Relaxed structures: Al0.5625Ga0.4375Sb/GaAs0.0625Sb0.9375 on GaAs0.0625Sb0.9375(001)

Each layer is strained to the substrate's lattice, and an alloy is one quasirandom cell.

Bulk Al0.5625Ga0.4375Sb, strained in its (001) plane (9 Al, 7 Ga and 16 Sb atoms), relaxed in r2SCAN+rVV10:
32
Lattice="8.5984 0 0 0 8.5984 0 0 0 12.3994" pbc="T T T"
Ga 4.305 4.305 0.784
Al 8.594 4.304 0.779
Al 4.304 8.594 0.787
Al 8.594 8.593 0.784
Sb 2.157 4.309 2.322
Sb 6.442 4.3 2.335
Sb 2.15 8.589 2.338
Sb 6.449 -0.001 2.35
Al 2.153 2.157 3.879
Ga 6.446 2.158 3.881
Ga 2.152 6.44 3.878
Ga 6.446 6.44 3.879
Sb 4.309 2.158 5.428
Sb 8.589 2.16 5.424
Sb 4.3 6.441 5.416
Sb 8.598 6.439 5.412
Ga 4.304 4.305 6.964
Ga 8.593 4.305 6.964
Al 4.304 8.594 6.97
Al 8.593 8.595 6.969
Sb 2.151 0 8.52
Sb 2.15 4.3 8.499
Sb 6.449 4.308 8.511
Sb 6.447 8.589 8.532
Al 2.152 2.156 10.07
Al 6.447 2.155 10.074
Al 2.151 6.442 10.067
Ga 6.446 6.44 10.07
Sb 0 2.151 11.628
Sb 4.299 2.159 11.637
Sb 4.308 6.439 11.625
Sb 8.589 6.447 11.616

A superlattice of the two layers (13 Al, 2 As, 35 Ga and 46 Sb atoms), relaxed in r2SCAN:
96
Lattice="8.5984 0 0 0 8.5984 0 0 0 36.8423" pbc="T T T"
Al 0.024 4.303 0.749
Ga 4.279 4.302 0.755
Al 0.001 8.596 0.801
Al 4.3 8.595 0.807
Sb 2.157 4.303 2.327
Sb 6.444 4.298 2.289
Sb 6.45 -0.001 2.357
Sb 2.149 8.591 2.356
Al 2.152 2.158 3.889
Ga 6.445 2.169 3.871
Ga 2.152 6.435 3.882
Ga 6.445 6.428 3.868
Sb 4.312 2.158 5.43
Sb 8.584 2.161 5.426
Sb 4.302 6.437 5.417
Sb 8.594 6.435 5.413
Ga 4.304 4.303 6.969
Ga 8.592 4.303 6.968
Al 4.307 8.593 6.974
Al 8.589 8.593 6.972
Sb 2.15 0 8.526
Sb 2.148 4.298 8.506
Sb 6.448 4.304 8.516
Sb 6.446 8.586 8.54
Al 2.15 2.158 10.08
Al 6.446 2.154 10.08
Al 2.149 6.439 10.075
Ga 6.443 6.434 10.075
Sb 4.301 2.162 11.644
Sb 8.595 2.155 11.637
Sb 4.309 6.435 11.632
Sb 8.584 6.442 11.623
Ga 4.311 4.304 13.2
Al 8.582 4.305 13.198
Al 4.304 8.593 13.184
Al 8.591 8.592 13.182
Sb 6.448 0 14.746
Sb 2.155 4.309 14.725
Sb 2.148 8.585 14.726
Sb 6.439 4.3 14.786
Al 2.152 2.149 16.267
Ga 6.443 2.126 16.316
Ga 2.152 6.445 16.275
Ga 6.443 6.473 16.314
Sb 0.013 2.133 17.835
Sb 4.283 2.129 17.842
Sb 0.019 6.467 17.829
Sb 4.277 6.47 17.836
Ga 0.002 4.301 19.332
Ga 4.297 4.301 19.333
Ga 0.099 -0.001 19.413
Ga 4.2 8.597 19.42
As 2.148 0.001 20.862
Sb 2.149 4.3 20.857
Sb 6.449 4.303 20.86
Sb 6.45 8.597 20.857
Ga 2.149 2.057 22.304
Ga 2.149 6.544 22.304
Ga 6.449 2.146 22.381
Ga 6.45 6.455 22.386
Sb 0.016 2.133 23.88
Sb 4.284 2.133 23.88
Sb 0.017 6.468 23.882
Sb 4.283 6.468 23.881
Ga 0.001 0.002 25.431
Ga 4.299 0.002 25.431
Ga 0.014 4.3 25.404
Ga 4.286 4.3 25.404
Sb 2.15 0.002 26.957
Sb 6.449 0.002 26.955
Sb 2.15 4.301 26.951
Sb 6.45 4.301 26.955
Ga 6.45 2.135 28.502
Ga 2.15 2.154 28.481
Ga 2.15 6.448 28.481
Ga 6.45 6.467 28.502
Sb 0.018 2.135 30.028
Sb 4.284 2.135 30.026
Sb 0.017 6.466 30.029
Sb 4.284 6.466 30.027
Ga 0.004 4.3 31.526
Ga 4.298 4.3 31.524
Ga 0.099 0.001 31.604
Ga 4.203 0.002 31.6
As 2.154 0.001 33.045
Sb 6.447 0.002 33.044
Sb 2.152 4.3 33.045
Sb 6.45 4.299 33.05
Ga 2.157 2.055 34.486
Ga 2.157 6.545 34.485
Ga 6.448 2.145 34.574
Ga 6.448 6.455 34.568
Sb 0.025 2.127 36.066
Sb 4.281 2.134 36.076
Sb 0.021 6.472 36.06
Sb 4.284 6.465 36.071
